Relaxed structures from a DFT study of In on Si's site next to interstitial Si in Si (Fd-3m)

They can include metastable forms and reference structures, such as a clean host or a free molecule. Learned potentials proposed many of the starting structures, and made any amorphous part.

A periodic cell (InSi256, charge +1), relaxed in HSE06:
257
Lattice="-10.8781 10.8781 10.8781 10.8781 -10.8781 10.8781 10.8781 10.8781 -10.8781" pbc="T T T"
Si 9.52 9.524 -9.515
Si 10.889 8.171 -8.16
Si 8.158 10.881 -8.158
Si 9.54 6.822 -6.794
Si 6.8 9.523 -6.797
Si 10.881 5.441 -5.438
Si 5.439 5.455 -5.426
Si 8.159 8.163 -5.438
Si 5.437 10.879 -5.44
Si 8.152 13.599 -5.444
Si 4.081 4.086 -4.069
Si 9.528 4.083 -4.069
Si 6.802 6.809 -4.069
Si 12.241 6.799 -4.079
Si 4.081 9.52 -4.078
Si 9.518 9.522 -4.079
Si 6.796 12.239 -4.082
Si 4.078 14.954 -4.076
Si 5.438 2.72 -2.716
Si 10.882 2.721 -2.713
Si 16.314 2.722 -2.72
Si 2.718 5.444 -2.714
Si 8.16 5.441 -2.717
Si 13.596 5.434 -2.724
Si 5.439 8.164 -2.713
Si 10.876 8.158 -2.724
Si 2.722 10.878 -2.72
Si 8.153 10.877 -2.724
Si 5.44 13.596 -2.72
Si 2.723 16.268 -2.67
Si 4.079 1.361 -1.357
Si 9.52 1.36 -1.358
Si 14.955 1.361 -1.359
Si 20.393 1.36 -1.356
Si 1.361 4.075 -1.361
Si 6.8 4.081 -1.358
Si 12.239 4.081 -1.355
Si 4.079 6.801 -1.358
Si 9.52 6.802 -1.357
Si 14.959 6.788 -1.367
Si 1.363 9.517 -1.362
Si 6.799 9.521 -1.355
Si 4.08 12.237 -1.359
Si 9.507 12.24 -1.367
Si 4.078 17.674 -1.356
Si 1.356 20.393 -1.352
Si 1.357 14.926 -1.328
Si -0.001 0.003 0.002
Si 5.438 0 0
Si 10.878 0.001 0.001
Si 16.298 0.004 0.018
Si 2.718 2.719 0
Si 8.158 2.718 -0.002
Si 13.596 2.72 0.001
Si 0.004 5.433 -0.001
Si 5.436 5.439 -0.002
Si 10.877 5.442 0.002
Si 16.316 5.436 0
Si 2.72 8.159 0.001
Si 8.16 8.159 0.002
Si 13.59 8.153 -0.019
Si 0.006 10.875 -0.001
Si 5.438 10.878 0.001
Si 10.871 10.871 -0.019
Si 2.723 13.58 0.018
Si 8.154 13.598 0
Si 0.006 16.317 0.007
Si 4.079 -1.359 1.36
Si 9.516 -1.358 1.357
Si 14.947 -1.358 1.369
Si 1.36 1.361 1.36
Si 6.797 1.358 1.358
Si 12.238 1.36 1.359
Si 17.675 1.361 1.361
Si -1.358 4.077 1.359
Si 4.077 4.079 1.358
Si 9.515 4.076 1.36
Si 14.957 4.076 1.359
Si 1.36 6.798 1.357
Si 6.794 6.796 1.36
Si 12.239 6.797 1.372
Si -1.352 9.514 1.354
Si 4.078 9.519 1.359
Si 9.515 9.52 1.371
Si 1.36 12.229 1.369
Si 6.795 12.239 1.359
Si -1.348 14.964 1.368
Si 4.08 14.957 1.361
Si 1.364 17.68 1.363
Si 5.437 -2.719 2.719
Si 10.875 -2.716 2.719
Si 16.317 -2.712 2.723
Si 2.716 -0.003 2.717
Si 8.158 0 2.717
Si 13.594 0.002 2.722
Si 0 2.719 2.719
Si 5.42 2.702 2.715
Si 10.877 2.718 2.717
Si 16.316 2.72 2.72
Si -2.716 5.434 2.721
Si 2.718 5.439 2.717
Si 8.108 5.389 2.716
Si 13.595 5.429 2.722
Si 10.771 8.053 2.723
Si 0.002 8.157 2.719
Si 5.436 8.158 2.717
Si -2.7 10.88 2.718
Si 2.721 10.876 2.722
Si 8.148 10.876 2.722
Si 0.006 13.599 2.723
Si 5.438 13.597 2.72
Si 2.722 16.317 2.72
Si -2.684 16.353 2.718
Si 14.962 -4.071 4.084
Si 1.364 -1.355 4.08
Si 6.8 -1.361 4.075
Si 12.242 -1.361 4.075
Si -1.362 1.363 4.078
Si 4.069 1.351 4.078
Si 9.52 1.357 4.074
Si 14.957 1.36 4.079
Si 6.767 4.048 4.082
Si 1.357 4.082 4.075
Si 12.234 4.072 4.083
Si 17.672 4.081 4.077
Si 9.44 6.722 4.094
Si -1.36 6.799 4.076
Si 4.075 6.801 4.074
Si 14.945 6.797 4.078
Si -4.065 9.523 4.075
Si 1.358 9.523 4.075
Si 6.791 9.515 4.083
Si -1.352 12.244 4.084
Si 4.078 12.239 4.079
Si 9.515 12.226 4.078
Si -4.008 15.029 4.119
Si 1.363 14.96 4.081
Si 6.799 14.953 4.077
Si 11.894 9.175 4.422
Si 10.876 -5.434 5.44
Si 2.72 -2.722 5.436
Si 8.159 -2.72 5.435
Si 13.598 -2.716 5.441
Si -0.003 0.001 5.436
Si 5.439 -0.003 5.432
Si 10.889 0.001 5.427
Si 2.715 2.721 5.432
Si 8.158 2.713 5.433
Si 13.6 2.718 5.44
Si -0.002 5.441 5.435
Si 5.432 5.439 5.433
Si 10.869 5.42 5.447
Si -2.716 8.158 5.44
Si 2.72 8.171 5.427
Si 8.138 8.15 5.447
Si -5.421 10.871 5.445
Si 0.002 10.879 5.441
Si 5.436 10.881 5.44
Si 2.72 13.597 5.439
Si 5.439 16.311 5.434
Si 13.594 8.053 5.545
Si 10.771 10.875 5.545
Si -2.705 13.598 5.453
Si 6.802 -4.089 6.789
Si 12.241 -4.079 6.799
Si 4.084 -1.364 6.79
Si 9.54 -1.365 6.776
Si 1.354 1.366 6.79
Si 6.805 1.352 6.787
Si 12.242 1.357 6.797
Si -1.371 4.083 6.789
Si 4.071 4.086 6.787
Si 9.512 4.065 6.805
Si -4.083 6.802 6.796
Si 1.354 6.822 6.776
Si 6.784 6.793 6.805
Si -1.36 9.522 6.799
Si 4.075 9.524 6.796
Si -4.073 12.24 6.81
Si 1.36 12.241 6.8
Si 6.794 12.238 6.802
Si 4.079 14.956 6.796
Si 12.223 6.722 6.876
Si 9.44 9.504 6.876
Si 5.439 -2.733 8.143
Si 2.72 0.002 8.139
Si 8.194 0.002 8.123
Si -0.014 2.72 8.143
Si 5.454 2.736 8.131
Si 2.72 5.475 8.123
Si 8.16 -5.442 8.157
Si 10.881 -2.72 8.157
Si 10.884 2.713 8.159
Si -2.723 5.441 8.157
Si 8.161 5.442 8.156
Si -5.442 8.159 8.156
Si -0.002 8.163 8.157
Si 5.431 8.165 8.159
Si 10.869 8.15 8.178
Si -8.161 10.876 8.168
Si -2.716 10.877 8.164
Si 2.718 10.881 8.159
Si 8.108 10.882 8.208
Si 6.87 -1.399 9.447
Si 1.319 4.151 9.446
Si 6.8 -6.8 9.517
Si 9.528 -4.089 9.515
Si 1.363 -1.355 9.503
Si 4.091 1.373 9.473
Si 9.53 1.352 9.512
Si -4.082 4.081 9.517
Si 6.803 4.085 9.513
Si -1.371 6.809 9.515
Si 4.071 6.811 9.512
Si 9.512 6.793 9.533
Si -4.085 9.521 9.517
Si 1.357 9.523 9.516
Si 6.767 9.516 9.55
Si 5.537 -0.002 10.779
Si 2.716 2.819 10.779
Si 8.158 -8.157 10.88
Si 8.173 -2.733 10.878
Si 8.186 2.736 10.862
Si -5.438 5.439 10.88
Si -0.014 5.455 10.878
Si 5.454 5.467 10.862
Si -8.156 8.158 10.88
Si -2.727 8.164 10.877
Si 2.715 8.166 10.877
Si 8.158 8.165 10.885
Si 4.184 -1.404 12.132
Si 1.314 1.466 12.132
Si 6.805 -4.09 12.236
Si 6.843 1.373 12.225
Si -1.371 4.087 12.236
Si 4.091 4.125 12.225
Si -4.082 6.801 12.238
Si 1.354 6.808 12.232
Si 6.805 6.811 12.246
Si 3.846 1.127 12.471
Si 5.458 -2.726 13.605
Si -0.007 2.739 13.605
Si 5.537 2.818 13.6
Si -2.725 5.444 13.599
Si 2.72 5.459 13.596
In 2.416 -0.302 13.901
Si 4.184 1.466 15.002
Si 1.363 4.095 14.953
Si -6.797 6.798 14.956
Si -1.36 6.799 14.954
Si 5.436 -5.437 16.317
Si -2.718 2.717 16.317
Si 2.712 2.739 16.323
Si 4.067 -1.358 17.679
Si 1.361 1.348 17.679
Si -1.358 4.077 17.674
Si -0.001 2.717 19.034

A periodic cell (InSi256, net moment 1 μB), relaxed in HSE06:
257
Lattice="-10.8781 10.8781 10.8781 10.8781 -10.8781 10.8781 10.8781 10.8781 -10.8781" pbc="T T T"
Si 9.52 9.522 -9.515
Si 10.884 8.165 -8.157
Si 8.158 10.88 -8.157
Si 9.528 6.81 -6.798
Si 6.799 9.52 -6.798
Si 5.445 5.442 -5.437
Si 10.879 5.441 -5.439
Si 8.159 8.16 -5.439
Si 8.148 13.601 -5.447
Si 4.083 4.109 -4.05
Si 9.52 4.081 -4.078
Si 6.799 6.802 -4.078
Si 12.238 6.798 -4.081
Si 4.08 9.519 -4.078
Si 9.517 9.52 -4.081
Si 6.794 12.239 -4.084
Si 4.08 14.957 -4.076
Si 5.442 2.724 -2.714
Si 10.878 2.721 -2.718
Si 16.316 2.722 -2.72
Si 8.159 5.44 -2.719
Si 13.596 5.432 -2.728
Si 2.72 5.456 -2.7
Si 5.439 8.16 -2.718
Si 10.877 8.159 -2.723
Si 2.722 10.878 -2.719
Si 8.151 10.878 -2.728
Si 5.441 13.597 -2.719
Si 2.722 16.272 -2.672
Si 4.081 1.362 -1.358
Si 14.956 1.362 -1.359
Si 20.394 1.36 -1.354
Si 1.364 4.073 -1.36
Si 6.801 4.082 -1.355
Si 12.237 4.08 -1.36
Si 9.519 6.8 -1.361
Si 14.956 6.785 -1.371
Si 1.362 9.518 -1.361
Si 6.798 9.519 -1.36
Si 4.08 12.238 -1.359
Si 9.504 12.238 -1.371
Si 4.079 17.675 -1.354
Si 1.357 20.394 -1.353
Si 9.529 1.361 -1.347
Si 4.08 6.811 -1.347
Si 1.356 14.929 -1.33
Si -0.001 0.002 0.004
Si 5.437 0.002 0.001
Si 10.885 0.001 0.007
Si 16.301 0.003 0.017
Si 2.721 2.718 0.001
Si 8.159 2.719 0.002
Si 13.597 2.722 -0.001
Si 0.009 5.429 0
Si 5.437 5.441 0.002
Si 10.876 5.439 -0.001
Si 13.59 8.147 -0.027
Si 2.72 8.166 0.007
Si 8.158 8.158 -0.001
Si 0.003 10.876 -0.001
Si 5.44 10.878 -0.001
Si 10.866 10.871 -0.027
Si 2.722 13.582 0.017
Si 0.003 16.317 0.008
Si 4.079 -1.358 1.361
Si 9.517 -1.358 1.358
Si 14.95 -1.361 1.368
Si 1.36 1.36 1.361
Si 6.797 1.359 1.36
Si 12.243 1.361 1.363
Si 17.676 1.361 1.362
Si -1.358 4.079 1.362
Si 4.078 4.079 1.36
Si 9.516 4.077 1.361
Si 14.956 4.079 1.357
Si 1.361 6.798 1.358
Si 6.796 6.797 1.361
Si 12.24 6.793 1.363
Si -1.355 9.515 1.355
Si 4.079 9.525 1.363
Si 9.512 9.521 1.363
Si 1.358 12.232 1.368
Si 6.798 12.238 1.357
Si -1.355 14.965 1.366
Si 4.08 14.957 1.362
Si 1.363 17.679 1.363
Si 5.438 -2.719 2.72
Si 10.876 -2.717 2.717
Si 16.317 -2.718 2.722
Si 2.715 -0.004 2.72
Si 8.159 0 2.718
Si 13.599 0.001 2.722
Si 0 2.719 2.72
Si 5.42 2.702 2.718
Si 10.88 2.719 2.717
Si 16.315 2.722 2.718
Si -2.718 5.438 2.719
Si 2.719 5.44 2.718
Si 8.111 5.392 2.718
Si 13.595 5.433 2.721
Si 10.775 8.057 2.709
Si 0.001 8.158 2.717
Si 5.438 8.161 2.717
Si -2.705 10.88 2.717
Si 2.72 10.881 2.722
Si 8.152 10.876 2.721
Si 0 13.599 2.722
Si 5.44 13.596 2.718
Si -2.703 16.334 2.725
Si 2.721 16.318 2.721
Si 4.081 -4.08 4.08
Si 14.962 -4.077 4.084
Si 1.36 -1.358 4.082
Si 6.801 -1.361 4.077
Si 12.245 -1.362 4.073
Si 4.068 1.35 4.081
Si -1.361 1.362 4.08
Si 9.522 1.359 4.074
Si 14.959 1.36 4.079
Si 6.768 4.05 4.083
Si 1.358 4.082 4.077
Si 12.236 4.075 4.083
Si 17.669 4.084 4.075
Si 9.447 6.728 4.088
Si -1.363 6.803 4.077
Si 4.078 6.803 4.074
Si 14.945 6.803 4.076
Si -4.074 9.535 4.082
Si 1.357 9.527 4.072
Si 6.794 9.517 4.083
Si -1.358 12.243 4.084
Si 4.079 12.24 4.079
Si 9.522 12.226 4.076
Si -4.056 14.982 4.078
Si 1.36 14.959 4.08
Si 6.803 14.95 4.075
Si 11.916 9.197 4.373
Si 2.721 -2.72 5.44
Si 8.162 -2.722 5.433
Si 13.6 -2.719 5.44
Si -0.001 0.002 5.44
Si 5.44 -0.003 5.435
Si 10.894 0.001 5.423
Si 16.315 0 5.437
Si 2.716 2.722 5.435
Si 8.159 2.713 5.434
Si 13.601 2.719 5.44
Si -0.004 5.444 5.433
Si 5.432 5.44 5.434
Si 10.87 5.424 5.447
Si -2.722 8.164 5.438
Si 2.72 8.176 5.423
Si 8.143 8.152 5.447
Si -0.001 10.881 5.44
Si 5.438 10.883 5.44
Si -2.718 13.604 5.441
Si 2.718 13.597 5.437
Si 5.441 16.308 5.431
Si 13.587 8.066 5.533
Si -5.404 10.89 5.477
Si 10.785 10.868 5.533
Si 6.804 -4.094 6.785
Si 12.242 -4.08 6.8
Si 4.084 -1.36 6.795
Si 9.545 -1.364 6.771
Si 1.358 1.365 6.795
Si 6.805 1.355 6.788
Si 12.243 1.358 6.796
Si -1.375 4.086 6.785
Si 4.073 4.086 6.788
Si 9.513 4.068 6.804
Si -4.085 6.805 6.796
Si 1.354 6.826 6.771
Si 6.787 6.794 6.804
Si -1.362 9.523 6.8
Si 4.077 9.525 6.796
Si -4.05 12.243 6.828
Si 1.359 12.24 6.8
Si 6.797 12.239 6.802
Si 4.079 14.954 6.794
Si 12.227 6.729 6.87
Si 9.448 9.509 6.87
Si 5.441 -2.74 8.138
Si 2.721 0.002 8.15
Si 8.201 0.002 8.115
Si -0.021 2.723 8.138
Si 5.449 2.73 8.138
Si 2.721 5.483 8.114
Si 8.162 -5.445 8.155
Si 10.882 -2.721 8.157
Si 10.884 2.713 8.158
Si -2.726 5.444 8.155
Si 8.158 5.439 8.159
Si -5.446 8.161 8.157
Si -0.002 8.164 8.157
Si 5.432 8.165 8.158
Si 10.87 8.152 8.176
Si -8.161 10.877 8.168
Si -2.703 10.88 8.178
Si 2.718 10.881 8.159
Si 8.113 10.882 8.206
Si 6.895 -1.419 9.429
Si 1.299 4.177 9.429
Si 6.8 -6.798 9.519
Si 9.533 -4.096 9.515
Si 1.364 -1.354 9.506
Si 4.082 1.363 9.5
Si 9.527 1.355 9.512
Si -4.08 4.081 9.519
Si 6.801 4.082 9.515
Si -1.377 6.814 9.515
Si 4.073 6.809 9.511
Si 9.513 6.794 9.531
Si -4.086 9.524 9.518
Si 1.358 9.522 9.517
Si 6.77 9.516 9.548
Si 5.574 -0.031 10.757
Si 2.687 2.856 10.756
Si 8.158 -8.156 10.881
Si 5.439 -5.439 10.878
Si 8.181 -2.743 10.879
Si -2.72 2.72 10.878
Si 8.181 2.731 10.866
Si -5.437 5.44 10.882
Si -0.024 5.463 10.879
Si 5.449 5.462 10.866
Si -8.157 8.159 10.882
Si -2.731 8.168 10.878
Si 2.716 8.163 10.877
Si 8.158 8.163 10.886
Si 4.161 -1.399 12.115
Si 1.32 1.443 12.114
Si 6.801 -4.084 12.24
Si 3.732 1.014 12.196
Si 6.836 1.355 12.213
Si -1.365 4.082 12.24
Si 4.074 4.117 12.212
Si -4.081 6.801 12.24
Si 1.355 6.805 12.234
Si 6.806 6.804 12.244
Si 5.45 -2.71 13.601
Si 0.009 2.731 13.601
Si 5.465 2.747 13.558
Si -2.721 5.442 13.597
Si 2.721 5.454 13.595
In 2.517 -0.202 14.019
Si 1.376 4.086 14.96
Si -1.356 6.796 14.955
Si 4.186 1.468 15.055
Si 5.433 -5.432 16.315
Si -2.713 2.714 16.315
Si 0.005 5.438 16.316
Si 2.73 2.756 16.355
Si 4.069 -1.354 17.678
Si 1.364 1.35 17.678
Si -1.355 4.075 17.674
Si 0.001 2.714 19.035

A periodic cell (InSi256, charge +1), relaxed in DD-r2SCAN (8.5% exact exchange):
257
Lattice="-10.8755 10.8755 10.8755 10.8755 -10.8755 10.8755 10.8755 10.8755 -10.8755" pbc="T T T"
Si 9.518 9.521 -9.513
Si 10.886 8.168 -8.157
Si 8.156 10.878 -8.156
Si 9.536 6.818 -6.792
Si 6.799 9.521 -6.795
Si 10.879 5.439 -5.437
Si 5.438 5.453 -5.424
Si 8.158 8.16 -5.437
Si 13.595 8.154 -5.441
Si 5.436 10.876 -5.438
Si 10.873 10.876 -5.441
Si 8.15 13.595 -5.442
Si 4.08 4.086 -4.066
Si 9.525 4.082 -4.069
Si 6.8 6.807 -4.069
Si 12.238 6.797 -4.078
Si 4.081 9.517 -4.077
Si 9.515 9.519 -4.078
Si 6.794 12.235 -4.081
Si 4.077 14.95 -4.075
Si 5.437 2.719 -2.715
Si 10.879 2.72 -2.713
Si 16.311 2.72 -2.719
Si 2.717 5.443 -2.713
Si 8.158 5.439 -2.716
Si 13.593 5.432 -2.724
Si 5.438 8.161 -2.713
Si 10.873 8.155 -2.723
Si 2.721 10.875 -2.719
Si 8.15 10.874 -2.724
Si 5.439 13.592 -2.719
Si 2.722 16.266 -2.672
Si 4.078 1.36 -1.356
Si 9.518 1.36 -1.357
Si 14.952 1.361 -1.358
Si 20.388 1.359 -1.356
Si 1.361 4.074 -1.36
Si 6.798 4.08 -1.358
Si 12.236 4.079 -1.355
Si 4.078 6.8 -1.357
Si 9.518 6.8 -1.357
Si 14.955 6.786 -1.367
Si 1.363 9.514 -1.361
Si 6.798 9.518 -1.355
Si 4.079 12.233 -1.358
Si 9.504 12.237 -1.367
Si 4.077 17.67 -1.356
Si 1.356 20.388 -1.352
Si 1.357 14.924 -1.329
Si -0.001 0.003 0.002
Si 5.437 0 0
Si 10.876 0.001 0.001
Si 16.296 0.004 0.017
Si 2.718 2.718 0
Si 8.156 2.717 -0.001
Si 13.593 2.719 0.001
Si 0.004 5.432 -0.001
Si 5.435 5.438 -0.001
Si 10.875 5.44 0.002
Si 16.313 5.434 0
Si 13.587 8.149 -0.02
Si 2.719 8.157 0.001
Si 8.158 8.156 0.002
Si 0.006 10.872 0
Si 5.437 10.875 0.001
Si 10.867 10.869 -0.02
Si 2.722 13.577 0.017
Si 8.152 13.594 0
Si 0.006 16.313 0.007
Si 4.078 -1.359 1.36
Si 9.514 -1.358 1.357
Si 14.944 -1.358 1.369
Si 1.36 1.36 1.36
Si 6.796 1.358 1.358
Si 12.235 1.359 1.359
Si 17.671 1.361 1.361
Si -1.357 4.076 1.359
Si 4.076 4.077 1.358
Si 9.513 4.075 1.36
Si 14.954 4.075 1.359
Si 1.36 6.796 1.357
Si 6.793 6.794 1.36
Si 12.235 6.795 1.371
Si -1.352 9.511 1.354
Si 4.077 9.517 1.359
Si 9.513 9.517 1.371
Si 1.36 12.226 1.369
Si 6.794 12.236 1.359
Si -1.348 14.961 1.368
Si 4.079 14.953 1.361
Si 1.364 17.675 1.363
Si 5.436 -2.718 2.718
Si 10.873 -2.716 2.718
Si 16.313 -2.712 2.722
Si 2.716 -0.003 2.717
Si 8.156 -0.001 2.716
Si 13.591 0.002 2.722
Si 0 2.718 2.718
Si 5.42 2.702 2.715
Si 10.875 2.717 2.716
Si 16.312 2.719 2.72
Si -2.715 5.432 2.72
Si 2.718 5.438 2.716
Si 8.109 5.391 2.715
Si 13.592 5.429 2.721
Si 10.774 8.055 2.724
Si 0.002 8.154 2.718
Si 5.435 8.156 2.716
Si -2.699 10.876 2.719
Si 2.72 10.873 2.722
Si 8.147 10.873 2.721
Si 0.006 13.595 2.722
Si 5.437 13.594 2.72
Si -2.686 16.347 2.718
Si 2.721 16.313 2.72
Si 14.959 -4.07 4.083
Si 1.363 -1.355 4.079
Si 6.799 -1.361 4.074
Si 12.239 -1.36 4.074
Si -1.361 1.362 4.077
Si 4.069 1.35 4.077
Si 9.518 1.356 4.074
Si 14.954 1.359 4.078
Si 6.767 4.049 4.081
Si 1.357 4.08 4.074
Si 12.231 4.071 4.082
Si 17.668 4.079 4.077
Si 9.441 6.723 4.093
Si -1.36 6.797 4.075
Si 4.074 6.8 4.074
Si 14.942 6.795 4.078
Si -4.064 9.52 4.075
Si 1.358 9.52 4.074
Si 6.79 9.513 4.082
Si -1.352 12.241 4.083
Si 4.077 12.235 4.078
Si 9.513 12.223 4.078
Si 6.798 14.95 4.077
Si -4.011 15.022 4.117
Si 1.363 14.956 4.08
Si 11.911 9.192 4.402
Si 10.873 -5.433 5.44
Si 8.158 -2.72 5.434
Si 13.595 -2.716 5.44
Si 5.438 -0.003 5.431
Si 10.886 0.001 5.427
Si 2.715 2.72 5.431
Si 8.156 2.712 5.431
Si 13.597 2.717 5.438
Si -5.44 5.44 5.438
Si -0.001 5.439 5.434
Si 5.43 5.438 5.431
Si 10.866 5.418 5.447
Si 8.136 8.148 5.447
Si -2.715 8.155 5.44
Si 2.719 8.168 5.427
Si -5.418 10.869 5.446
Si 0.002 10.876 5.44
Si 5.435 10.878 5.438
Si 2.719 13.593 5.437
Si 5.438 16.308 5.434
Si 13.589 8.055 5.539
Si 10.774 10.871 5.539
Si -2.705 13.595 5.451
Si 6.8 -4.088 6.788
Si 12.238 -4.078 6.798
Si 4.084 -1.364 6.789
Si 9.536 -1.364 6.777
Si 1.354 1.365 6.789
Si 6.804 1.351 6.785
Si 12.239 1.356 6.795
Si -1.369 4.082 6.788
Si 4.07 4.085 6.785
Si 9.51 4.064 6.803
Si -4.081 6.8 6.795
Si 1.354 6.818 6.777
Si 6.782 6.792 6.803
Si -1.36 9.519 6.798
Si 4.075 9.521 6.795
Si -4.071 12.237 6.809
Si 1.36 12.238 6.799
Si 6.793 12.235 6.8
Si 4.078 14.951 6.795
Si 12.22 6.723 6.872
Si 9.441 9.502 6.872
Si 5.438 -2.732 8.142
Si 2.719 0 8.136
Si 8.19 0.001 8.123
Si -0.014 2.719 8.142
Si 5.454 2.736 8.128
Si 2.72 5.471 8.123
Si 8.158 -5.441 8.155
Si 10.879 -2.72 8.155
Si 10.882 2.712 8.157
Si -2.722 5.439 8.155
Si 8.159 5.441 8.154
Si 10.866 8.148 8.177
Si -5.44 8.156 8.155
Si -0.001 8.16 8.155
Si 5.43 8.163 8.157
Si -8.159 10.873 8.166
Si -2.715 10.874 8.163
Si 2.718 10.878 8.157
Si 8.109 10.879 8.204
Si 6.865 -1.397 9.448
Si 1.321 4.146 9.449
Si 6.798 -6.799 9.515
Si 9.525 -4.088 9.513
Si 1.362 -1.356 9.501
Si 4.091 1.372 9.467
Si 9.528 1.351 9.509
Si -4.081 4.08 9.515
Si 6.802 4.084 9.511
Si -1.369 6.807 9.513
Si 4.07 6.81 9.509
Si 9.51 6.792 9.531
Si -4.083 9.518 9.515
Si 1.357 9.521 9.514
Si 6.767 9.514 9.546
Si 5.529 0 10.784
Si 2.718 2.81 10.784
Si 8.156 -8.155 10.878
Si 8.171 -2.732 10.875
Si 8.185 2.736 10.859
Si -5.437 5.438 10.878
Si -0.014 5.452 10.875
Si 5.454 5.467 10.859
Si -8.154 8.156 10.878
Si -2.725 8.161 10.875
Si 2.715 8.164 10.875
Si 8.156 8.163 10.883
Si 4.18 -1.407 12.133
Si 1.311 1.461 12.134
Si 6.804 -4.09 12.233
Si 6.845 1.372 12.222
Si -1.372 4.086 12.233
Si 4.091 4.127 12.222
Si -4.081 6.8 12.235
Si 1.354 6.806 12.229
Si 6.804 6.81 12.243
Si 3.864 1.145 12.45
Si 5.457 -2.727 13.602
Si -0.009 2.739 13.602
Si 5.529 2.811 13.595
Si -2.725 5.443 13.596
Si 2.719 5.458 13.594
In 2.433 -0.285 13.88
Si 4.18 1.461 15.002
Si 1.362 4.093 14.951
Si -6.795 6.796 14.953
Si -1.36 6.798 14.951
Si -2.718 2.717 16.314
Si 2.711 2.739 16.322
Si 4.066 -1.359 17.676
Si 1.36 1.348 17.676
Si -1.358 4.076 17.67
Si -0.001 2.717 19.031
